Relaxed structures from a DFT study of these cases:
- N on Si's site with added H near the interface of Al2O3 on Si(001)
- N on Si's site near the interface of Al2O3 on Si(001)

They can include metastable forms and reference structures, such as a clean host or a free molecule. Learned potentials proposed many of the starting structures, and made any amorphous part.

A periodic cell (Al54H5NO93Si103, charge +1, net moment 1 μB), relaxed in r2SCAN:
256
Lattice="10.8885 0 0 0 10.8885 0 0.0498 0.3116 31.9149" pbc="T T T"
O 1.482 4.236 0.026
O 4.06 7.078 0.106
Si 8.384 2.56 0.547
Si 0.261 5.276 0.521
Si 5.13 5.903 0.523
Si 6.03 10.41 0.489
Si 7.766 8.742 0.622
Si 10.718 0.418 0.671
Si 2.591 3.173 0.677
Si 3.063 8.239 0.704
Si 6.899 1.309 1.849
Si 1.414 6.937 1.804
Si 6.839 6.95 1.824
Si 1.463 1.529 1.939
Si 9.596 4.138 1.871
Si 9.528 9.666 1.868
Si 4.136 4.317 1.973
Si 4.341 9.654 1.994
Si 5.548 2.819 3.149
Si 2.875 0.138 3.223
Si 8.239 5.569 3.154
Si 0.07 8.292 3.169
Si 8.254 0.101 3.343
Si 0.046 2.829 3.313
Si 2.744 5.635 3.307
Si 5.581 8.243 3.362
Si 6.897 4.192 4.539
Si 1.461 9.649 4.542
Si 4.193 1.512 4.593
Si 1.425 4.214 4.636
Si 9.599 6.928 4.554
Si 9.619 1.462 4.676
Si 4.154 6.929 4.666
Si 6.931 9.605 4.698
Si 0.131 0.097 5.975
Si 5.547 0.135 5.972
Si 2.813 2.848 5.973
Si 8.237 2.85 5.963
Si 5.539 5.535 5.957
Si 0.061 5.579 5.963
Si 8.292 8.244 6.021
Si 2.802 8.316 5.971
Si 4.184 4.193 7.329
Si 9.609 4.189 7.319
Si 1.452 6.932 7.312
Si 9.652 9.64 7.336
Si 4.191 9.656 7.322
Si 1.484 1.46 7.355
Si 6.895 1.494 7.351
Si 6.906 6.875 7.357
Si 2.885 0.12 8.721
Si 8.28 0.123 8.693
Si 0.073 2.821 8.695
Si 5.529 2.853 8.72
Si 8.254 5.488 8.722
Si 2.827 5.566 8.672
Si 0.115 8.287 8.683
Si 5.552 8.294 8.696
Si 1.461 4.187 10.012
Si 4.205 6.907 10.043
Si 9.633 6.897 9.983
Si 1.505 9.631 10.02
Si 4.241 1.479 10.117
Si 9.602 1.472 10.105
Si 6.899 4.141 10.136
Si 6.928 9.661 10.066
Si 0.1 5.565 11.35
Si 8.284 8.224 11.349
Si 2.791 2.825 11.408
Si 2.836 8.261 11.394
Si 0.153 10.982 11.37
Si 5.669 0.176 11.522
Si 5.583 5.595 11.459
Si 8.201 2.748 11.58
Si 9.747 9.499 12.624
Si 4.193 4.175 12.704
Si 9.552 4.298 12.688
Si 1.474 6.87 12.728
Si 4.204 9.685 12.662
Si 1.399 1.495 12.787
Si 6.946 6.993 12.837
Si 6.908 1.442 13.226
H 8.914 10.321 13.524
Si 10.72 2.841 14.039
Si 2.856 5.502 14.031
Si 0.113 8.202 14.086
Si 5.641 8.552 14.097
Si 2.857 10.989 14.059
Si 8.294 5.594 14.23
Si 5.411 2.938 14.291
N 7.69 0.671 14.693
Si 4.183 7.07 15.216
Si 1.338 4.165 15.313
Si 1.404 9.689 15.337
Si 9.145 1.542 15.419
Si 3.984 1.513 15.59
Si 6.822 4.321 15.609
Si 9.635 7.013 15.613
Si 6.917 10.112 15.554
Si 0.184 0.523 16.334
Si 1.942 2.24 16.536
Si 5.765 6.158 16.639
Si 2.668 8.182 16.603
Si 0.503 5.834 16.723
Si 8.106 8.405 16.873
O 6.857 7.338 17.011
Si 5.517 0.533 17.145
Si 7.907 2.786 17.099
O 1.614 6.999 17.084
O 6.856 1.512 17.585
H 10.791 0.216 17.763
O 3.579 8.746 17.792
H 5.119 5.683 17.874
O 2.052 2.321 18.183
O 0.396 5.077 18.161
O 8.598 8.936 18.3
O 8.363 3.368 18.508
O 5.121 0.408 18.771
O 1.435 10.063 19.228
Al 1.554 0.878 19.305
Al 0.924 3.659 19.256
Al 3.733 8.256 19.445
Al 6.965 0.906 19.461
O 8.728 0.649 19.634
O 2.382 4.651 19.638
O 5.441 7.624 19.576
O 0.278 2.063 19.709
Al 1.103 6.08 19.744
O 5.285 4.74 19.812
O 7.87 5.613 19.854
Al 8.635 9.664 19.92
O 2.22 7.491 19.963
Al 6.2 6.137 20.065
O 10.655 7.263 20.063
Al 7.679 3.781 20.184
O 6.563 2.354 20.32
Al 0.828 8.819 20.336
O 6.885 10.149 20.279
Al 4.359 0.21 20.457
O 2.818 1.067 20.538
O 0.091 4.759 20.508
Al 3.812 4.44 20.597
Al 9.791 1.588 20.678
Al 9.122 6.593 20.704
O 4.254 9.391 20.701
O 10.153 9.677 20.803
Al 6.016 8.71 20.962
O 8.084 8.107 21.058
O 9.072 3.13 21.22
O 4.077 3.044 21.647
O 6.086 6.648 21.79
O 5.241 0.739 21.898
Al 2.675 2.004 22.046
O 3.381 5.541 22.01
O 10.585 0.939 22.087
Al 5.817 2.524 22.069
O 6.91 4.08 22.055
O 1.365 9.242 22.102
Al 10.472 4.396 22.159
O 9.065 5.674 22.248
O 1.437 3.274 22.251
Al 10.611 10.037 22.526
O 6.209 9.153 22.724
Al 4.642 6.484 22.765
O 7.357 1.685 22.905
Al 8.189 8.447 22.868
Al 6.663 10.947 22.905
Al 8.31 3.136 23.005
Al 2.153 4.706 22.99
O 0.699 5.655 23.04
Al 7.218 5.586 23.108
O 9.982 8.319 23.175
O 8.343 10.221 23.242
O 3.97 7.973 23.279
O 2.086 1.027 23.363
Al 2.42 8.79 23.4
O 10.055 3.161 23.513
Al 0.315 1.737 23.637
O 5.288 2.742 23.962
O 5.468 5.573 23.99
Al 10.885 7.015 23.959
O 7.637 7.164 23.956
O 7.926 4.358 24.326
Al 4.975 9.204 24.266
O 10.706 10.833 24.274
O 2.961 4.1 24.409
O 5.754 10.844 24.502
O 1.453 7.877 24.58
O 3.218 9.852 24.623
Al 4.726 4.206 24.704
Al 9.087 10.483 24.848
Al 2.176 0.466 25.1
Al 5.087 1.437 25.091
O 1.011 2.036 25.391
O 10.243 6.159 25.36
Al 8.858 5.067 25.602
Al 7.375 7.684 25.648
O 5.689 8.308 25.647
O 3.457 1.6 25.709
O 8.531 9.048 25.711
Al 2.298 3.169 25.875
O 8.544 0.619 26.192
Al 1.96 8.414 26.23
O 7.71 6.107 26.449
O 1.459 10.205 26.426
O 4.466 4.344 26.481
O 1.839 4.925 26.531
O 5.878 2.03 26.567
O 9.858 4.229 26.822
O 3.448 7.445 26.762
Al 0.268 5.729 26.919
Al 3.375 5.707 27.072
Al 7.348 1.376 27.192
O 0.769 7.505 27.197
Al 5.173 8.117 27.423
Al 8.218 9.75 27.379
Al 4.715 2.864 27.677
O 7.233 8.29 27.692
Al 0.412 10.864 27.723
O 2.722 2.903 27.752
Al 9.67 2.976 28.003
O 9.938 9.723 27.955
O 7.96 2.646 28.194
Al 7.604 6.588 28.179
O 7.044 10.887 28.224
O 10.614 1.514 28.339
O 5.637 6.54 28.257
O 4.667 9.425 28.393
Al 10.626 8.131 28.501
O 9.419 6.889 28.556
O 0.511 5.215 28.686
O 4.425 1.351 28.775
Al 1.901 4.19 28.913
O 3.305 5.283 28.856
O 1.799 10.931 28.919
Al 2.697 1.537 28.951
O 5.592 3.773 28.955
Al 5.447 10.752 29.125
O 7.951 5.217 29.3
Al 4.995 5.396 29.413
Al 7.272 3.632 29.542
Al 9.805 5.402 29.627
O 9.907 3.506 29.695
O 1.645 2.677 29.915
O 0.57 8.567 29.895
Al 10.848 2.057 30.177
Al 1.419 9.927 30.363
O 5.716 10.915 30.844
O 0.408 0.41 31.024
O 5.542 5.537 31.026
O 7.539 3.15 31.166
O 10.304 6 31.176
H 8.234 8.677 31.152
H 3.463 2.87 31.513
O 2.639 9.602 31.495
O 9.798 1.961 31.884

A periodic cell (Al54H5NO93Si103, charge +1, net moment 1 μB), relaxed in r2SCAN:
256
Lattice="10.8885 0 0 0 10.8885 0 0.0498 0.3116 31.9149" pbc="T T T"
O 1.481 4.264 0.026
O 4.055 7.109 0.108
Si 8.386 2.585 0.547
Si 0.257 5.304 0.515
Si 5.123 5.931 0.524
Si 6.023 10.442 0.492
Si 7.761 8.781 0.641
Si 10.714 0.444 0.681
Si 2.589 3.206 0.685
Si 3.058 8.269 0.706
Si 6.888 1.349 1.847
Si 1.4 6.976 1.801
Si 6.826 6.987 1.831
Si 1.455 1.565 1.945
Si 9.587 4.176 1.867
Si 9.512 9.714 1.894
Si 4.126 4.357 1.983
Si 4.329 9.693 1.994
Si 5.543 2.859 3.15
Si 2.868 0.178 3.226
Si 8.232 5.609 3.153
Si 0.06 8.334 3.171
Si 0.036 2.875 3.314
Si 2.732 5.681 3.309
Si 8.234 0.161 3.361
Si 5.566 8.286 3.366
Si 6.887 4.239 4.54
Si 1.446 9.698 4.546
Si 4.184 1.558 4.593
Si 1.408 4.268 4.64
Si 9.582 6.98 4.556
Si 9.603 1.531 4.691
Si 4.133 6.98 4.675
Si 6.903 9.66 4.707
Si 5.526 5.581 5.948
Si 0.116 0.155 5.969
Si 5.517 0.181 5.989
Si 2.806 2.9 5.96
Si 8.23 2.929 5.985
Si 0.049 5.644 5.965
Si 8.273 8.304 6.012
Si 2.776 8.366 5.98
Si 1.472 1.525 7.342
Si 6.884 1.548 7.343
Si 4.165 4.248 7.323
Si 6.876 6.94 7.341
Si 1.425 6.994 7.338
Si 4.142 9.706 7.349
Si 9.639 9.697 7.328
Si 9.593 4.298 7.351
Si 2.82 0.172 8.742
Si 8.268 0.172 8.675
Si 0.089 2.911 8.664
Si 5.52 2.907 8.695
Si 2.812 5.621 8.672
Si 8.244 5.641 8.748
Si 5.504 8.315 8.684
Si 0.084 8.363 8.704
Si 9.619 1.555 10.034
Si 1.451 4.267 10.029
Si 6.896 9.679 10.013
Si 4.216 1.533 10.08
Si 6.868 4.258 10.075
Si 4.155 6.955 10.08
Si 9.601 7.065 10.089
Si 1.431 9.694 10.091
Si 0.082 0.219 11.428
Si 5.634 0.166 11.419
Si 2.816 2.884 11.378
Si 8.25 2.897 11.409
Si 0.089 5.67 11.355
Si 2.783 8.316 11.432
Si 5.563 5.634 11.463
Si 8.22 8.418 11.493
Si 4.236 4.155 12.727
Si 9.574 4.354 12.671
Si 4.208 9.706 12.684
Si 1.46 1.56 12.775
Si 1.372 6.986 12.802
Si 9.504 9.922 12.847
Si 7.083 1.428 12.854
Si 6.924 6.997 12.88
N 8.444 0.404 13.858
Si 10.842 2.948 13.973
Si 2.814 5.493 14.022
Si 5.487 8.398 14.124
Si 2.849 10.995 14.052
Si 5.546 2.748 14.193
Si 8.281 5.571 14.225
Si 10.8 8.377 14.183
H 7.852 10.695 14.476
Si 9.401 1.528 15.206
Si 4.133 6.935 15.3
Si 1.38 4.188 15.353
Si 1.441 9.676 15.372
Si 6.84 4.165 15.53
Si 4.059 1.454 15.577
Si 9.539 6.978 15.685
Si 6.435 9.452 16.013
Si 0.331 0.576 16.32
Si 2.063 2.268 16.547
Si 2.654 8.132 16.634
Si 0.47 5.823 16.738
Si 5.641 5.79 16.669
Si 7.882 2.612 16.988
O 1.535 7.021 17.145
Si 7.877 7.964 17.128
Si 5.464 0.395 17.18
O 6.841 6.687 17.412
O 6.894 1.301 17.505
H 10.77 0.335 17.718
H 4.787 5.175 17.703
O 3.572 8.715 17.814
O 2.12 2.306 18.202
O 0.392 5.031 18.162
O 8.345 3.222 18.391
O 8.499 8.643 18.437
O 5.109 0.388 18.811
O 1.424 10.039 19.217
Al 1.581 0.85 19.301
Al 0.949 3.629 19.257
Al 6.985 0.826 19.451
Al 3.742 8.222 19.464
O 8.748 0.548 19.612
O 2.406 4.636 19.625
O 5.439 7.591 19.584
O 0.293 2.027 19.682
Al 1.124 6.051 19.738
O 5.327 4.718 19.778
O 7.927 5.53 19.856
Al 6.26 6.109 20.015
O 2.232 7.464 19.977
Al 8.628 9.559 19.957
Al 7.714 3.705 20.119
O 10.678 7.224 20.07
O 6.589 2.294 20.285
Al 0.841 8.786 20.335
O 6.886 10.085 20.299
O 0.112 4.727 20.506
Al 4.363 11.06 20.487
O 2.821 1.022 20.556
Al 9.811 1.514 20.649
Al 3.852 4.417 20.571
Al 9.16 6.528 20.714
O 4.255 9.352 20.729
O 10.161 9.623 20.812
Al 6.01 8.651 20.992
O 8.111 8.038 21.096
O 9.084 3.059 21.168
O 4.107 3.013 21.616
O 6.112 6.613 21.763
O 5.257 0.708 21.91
Al 2.696 1.988 22.043
O 6.932 4.033 22.039
O 3.419 5.511 21.99
O 10.614 0.894 22.069
Al 5.844 2.489 22.054
O 1.384 9.212 22.102
O 1.469 3.268 22.223
Al 10.525 4.357 22.163
O 9.1 5.613 22.258
Al 10.629 9.997 22.526
O 6.215 9.116 22.742
Al 4.676 6.451 22.752
O 7.381 1.645 22.891
Al 8.218 8.401 22.885
Al 6.68 10.911 22.908
Al 8.334 3.101 22.967
Al 2.193 4.688 22.976
O 0.735 5.631 23.041
Al 7.244 5.537 23.096
O 10.007 8.286 23.19
O 8.359 10.181 23.235
O 3.988 7.929 23.286
O 2.099 1.016 23.363
Al 2.443 8.757 23.396
O 10.08 3.115 23.48
Al 0.324 1.687 23.634
O 5.304 2.709 23.951
O 5.496 5.535 23.974
Al 10.915 6.983 23.963
O 7.656 7.116 23.957
O 7.953 4.312 24.315
Al 4.992 9.175 24.267
O 10.711 10.808 24.27
O 2.983 4.072 24.398
O 5.778 10.815 24.511
O 1.477 7.854 24.584
O 3.24 9.834 24.606
Al 4.748 4.175 24.696
Al 9.093 10.455 24.843
Al 2.201 0.445 25.098
Al 5.106 1.412 25.087
O 1.023 2.008 25.391
O 10.257 6.134 25.356
Al 8.87 5.041 25.592
Al 7.386 7.651 25.644
O 5.702 8.276 25.647
O 3.475 1.581 25.706
O 8.537 9.02 25.703
Al 2.309 3.15 25.868
O 8.551 0.592 26.187
Al 1.974 8.393 26.233
O 7.721 6.077 26.446
O 1.48 10.187 26.422
O 4.482 4.326 26.473
O 1.853 4.91 26.518
O 5.891 2.015 26.564
O 9.873 4.208 26.814
O 3.461 7.428 26.764
Al 0.281 5.71 26.914
Al 3.39 5.689 27.064
Al 7.36 1.357 27.187
O 0.781 7.488 27.196
Al 5.187 8.1 27.424
Al 8.226 9.731 27.37
O 2.729 2.89 27.747
Al 4.727 2.85 27.672
O 7.245 8.27 27.688
Al 0.423 10.854 27.712
O 9.95 9.709 27.939
Al 9.68 2.962 27.998
O 7.97 2.63 28.188
Al 7.614 6.57 28.173
O 7.055 10.87 28.221
O 10.621 1.502 28.337
O 5.648 6.522 28.254
O 4.682 9.41 28.393
O 9.43 6.874 28.544
Al 10.634 8.119 28.496
O 0.522 5.2 28.68
O 4.432 1.338 28.767
O 3.316 5.268 28.849
Al 2.704 1.527 28.949
Al 1.913 4.177 28.911
O 1.798 10.926 28.919
O 5.599 3.761 28.956
Al 5.457 10.742 29.123
O 7.96 5.205 29.296
Al 5.003 5.386 29.416
Al 7.282 3.619 29.533
Al 9.814 5.392 29.619
O 9.914 3.499 29.688
O 1.655 2.669 29.916
O 0.568 8.566 29.894
Al 10.854 2.054 30.175
Al 1.407 9.931 30.367
O 5.72 10.927 30.841
O 0.398 0.415 31.033
O 5.532 5.555 31.032
O 7.543 3.156 31.161
O 10.305 6.009 31.162
H 8.243 8.721 31.174
H 3.465 2.904 31.524
O 2.638 9.626 31.49
O 9.802 1.987 31.889

A periodic cell (Al54H5NO93Si103), relaxed in r2SCAN:
256
Lattice="10.8885 0 0 0 10.8885 0 0.0498 0.3116 31.9149" pbc="T T T"
O 1.507 4.291 0.006
O 4.088 7.131 0.097
Si 8.405 2.602 0.548
Si 0.279 5.324 0.506
Si 5.15 5.95 0.52
Si 6.048 10.462 0.489
Si 7.79 8.805 0.631
Si 10.738 0.459 0.683
Si 2.615 3.233 0.668
Si 3.086 8.288 0.696
Si 6.915 1.366 1.847
Si 1.429 6.996 1.791
Si 6.86 7.008 1.819
Si 1.488 1.588 1.931
Si 9.617 4.194 1.862
Si 9.54 9.732 1.893
Si 4.154 4.376 1.975
Si 4.357 9.713 1.987
Si 5.576 2.883 3.146
Si 8.27 5.635 3.146
Si 2.903 0.205 3.218
Si 0.097 8.357 3.166
Si 0.075 2.899 3.306
Si 2.766 5.706 3.301
Si 8.269 0.184 3.358
Si 5.605 8.311 3.357
Si 6.927 4.263 4.532
Si 1.484 9.723 4.538
Si 4.222 1.581 4.59
Si 1.448 4.293 4.634
Si 9.622 7.004 4.552
Si 9.643 1.556 4.681
Si 4.173 7.005 4.664
Si 6.943 9.685 4.703
Si 5.57 5.61 5.938
Si 0.158 0.185 5.96
Si 5.561 0.209 5.985
Si 2.85 2.929 5.956
Si 8.275 2.955 5.976
Si 0.095 5.671 5.96
Si 8.32 8.334 6.009
Si 2.822 8.395 5.97
Si 1.514 1.553 7.333
Si 6.933 1.577 7.339
Si 4.216 4.277 7.316
Si 9.64 4.323 7.342
Si 1.477 7.021 7.33
Si 6.924 6.969 7.33
Si 4.187 9.733 7.342
Si 9.69 9.729 7.326
Si 2.873 0.21 8.73
Si 8.314 0.2 8.674
Si 0.134 2.936 8.659
Si 5.579 2.95 8.691
Si 2.867 5.65 8.667
Si 8.302 5.676 8.733
Si 5.55 8.339 8.676
Si 0.154 8.404 8.697
Si 9.666 1.584 10.035
Si 1.506 4.292 10.019
Si 6.935 9.702 10.005
Si 4.271 1.572 10.063
Si 6.936 4.302 10.072
Si 4.212 6.977 10.084
Si 9.66 7.106 10.062
Si 1.505 9.734 10.094
Si 0.154 5.717 11.326
Si 0.121 0.229 11.419
Si 5.681 0.215 11.4
Si 2.877 2.919 11.376
Si 8.287 2.924 11.411
Si 2.865 8.354 11.443
Si 5.63 5.666 11.473
Si 8.287 8.447 11.467
Si 9.639 4.398 12.631
Si 1.522 1.565 12.748
Si 4.313 4.172 12.74
Si 4.313 9.733 12.704
Si 1.427 7.031 12.789
Si 9.467 10.017 12.837
Si 7.186 1.387 12.853
Si 6.999 7.048 12.879
N 8.48 0.422 13.655
Si 0.154 3.103 13.905
Si 2.96 5.61 14.015
Si 2.88 10.986 14.033
Si 10.816 8.42 14.14
Si 5.598 2.72 14.205
Si 8.351 5.591 14.208
Si 5.71 8.556 14.182
H 10.065 2.43 14.819
Si 1.537 4.286 15.342
Si 4.277 7.075 15.289
Si 1.444 9.701 15.36
Si 8.652 0.565 15.458
Si 6.924 4.163 15.511
Si 4.025 1.432 15.59
Si 9.603 7.008 15.669
Si 6.872 9.761 15.982
Si 0.124 0.523 16.222
Si 1.963 2.251 16.465
Si 5.733 5.838 16.627
Si 2.702 8.178 16.615
Si 0.531 5.859 16.712
Si 7.833 2.526 17.003
O 1.613 7.037 17.127
Si 7.959 8.019 17.126
Si 5.422 0.363 17.227
O 6.891 6.775 17.375
H 10.759 0.31 17.681
O 6.686 1.437 17.663
H 4.886 5.227 17.672
O 3.567 8.77 17.834
O 2.005 2.26 18.13
O 0.401 5.065 18.144
O 8.34 3.178 18.394
O 8.552 8.613 18.494
O 5.036 0.292 18.86
Al 0.902 3.6 19.207
O 1.373 10.01 19.226
Al 1.521 0.823 19.263
Al 6.898 0.815 19.496
Al 3.712 8.204 19.461
O 8.678 0.54 19.63
O 2.365 4.575 19.631
O 5.412 7.577 19.578
O 0.249 2.007 19.683
Al 1.089 6.017 19.734
O 5.279 4.699 19.787
O 7.881 5.51 19.855
Al 6.213 6.088 20.012
O 2.203 7.43 19.966
Al 8.591 9.56 19.981
Al 7.69 3.676 20.087
O 10.65 7.192 20.106
O 6.542 2.293 20.327
Al 0.8 8.757 20.337
O 6.848 10.067 20.351
O 2.765 1.004 20.534
O 0.077 4.682 20.491
Al 4.29 11.004 20.509
Al 9.766 1.504 20.645
Al 3.808 4.388 20.572
Al 9.107 6.525 20.709
O 4.204 9.296 20.776
O 10.125 9.609 20.831
Al 5.974 8.612 21.014
O 8.07 8.022 21.118
O 9.038 3.049 21.177
O 4.053 2.993 21.631
O 6.062 6.608 21.762
O 5.196 0.688 21.918
Al 2.654 1.95 22.031
O 3.37 5.483 21.995
O 10.577 0.889 22.067
Al 5.796 2.479 22.064
O 6.883 4.027 22.072
Al 10.459 4.34 22.145
O 1.355 9.191 22.105
O 1.41 3.208 22.283
O 9.055 5.606 22.254
Al 10.61 9.994 22.53
Al 4.627 6.429 22.749
O 6.175 9.094 22.767
O 7.328 1.629 22.905
Al 8.193 8.394 22.897
Al 6.633 10.891 22.908
Al 8.277 3.09 22.977
Al 2.144 4.654 22.981
O 0.69 5.605 23.029
Al 7.206 5.528 23.105
O 9.978 8.282 23.205
O 8.318 10.173 23.247
O 3.953 7.904 23.307
O 2.081 0.97 23.355
Al 2.412 8.737 23.397
O 10.021 3.111 23.482
Al 0.31 1.712 23.603
O 5.262 2.7 23.962
O 5.459 5.534 23.98
Al 10.885 6.966 23.953
O 7.629 7.106 23.967
O 7.912 4.307 24.335
Al 4.961 9.152 24.279
O 10.691 10.806 24.267
O 2.954 4.072 24.409
O 5.73 10.802 24.519
O 1.447 7.827 24.581
O 3.195 9.795 24.641
Al 4.719 4.171 24.701
Al 9.072 10.455 24.841
Al 2.155 0.433 25.092
Al 5.067 1.4 25.093
O 0.997 2.016 25.368
O 10.235 6.125 25.355
Al 8.847 5.036 25.597
O 3.436 1.564 25.711
Al 7.367 7.65 25.651
O 5.683 8.269 25.663
O 8.516 9.02 25.71
Al 2.283 3.142 25.867
O 8.533 0.593 26.188
Al 1.958 8.399 26.216
O 1.439 10.187 26.424
O 4.467 4.328 26.479
O 1.836 4.909 26.525
O 7.709 6.081 26.458
O 5.864 2.01 26.565
O 9.856 4.207 26.819
O 3.441 7.43 26.772
Al 0.264 5.714 26.911
Al 3.372 5.69 27.065
Al 7.34 1.361 27.183
O 0.763 7.492 27.188
Al 5.168 8.102 27.435
Al 8.209 9.734 27.374
O 2.714 2.892 27.746
Al 4.712 2.856 27.678
O 7.229 8.275 27.703
Al 0.401 10.852 27.722
Al 9.663 2.962 28.001
O 9.928 9.711 27.952
O 7.951 2.632 28.189
Al 7.602 6.577 28.182
O 7.037 10.876 28.219
O 10.605 1.503 28.341
O 5.634 6.525 28.259
O 4.669 9.414 28.406
Al 10.626 8.122 28.496
O 9.418 6.882 28.553
O 0.51 5.209 28.678
O 4.418 1.344 28.774
Al 2.69 1.531 28.948
Al 1.898 4.183 28.911
O 3.304 5.269 28.852
O 1.789 10.93 28.913
O 5.589 3.764 28.961
Al 5.446 10.748 29.129
O 7.952 5.209 29.298
Al 4.991 5.389 29.42
Al 7.272 3.625 29.538
Al 9.806 5.398 29.621
O 9.906 3.504 29.685
O 1.643 2.675 29.915
O 0.574 8.572 29.885
Al 10.845 2.059 30.18
Al 1.413 9.935 30.364
O 5.734 10.947 30.839
O 0.406 0.419 31.031
O 5.544 5.563 31.026
O 7.554 3.166 31.163
O 10.315 6.02 31.157
H 8.274 8.753 31.162
H 3.486 2.94 31.496
O 2.658 9.636 31.473
O 9.82 2 31.884
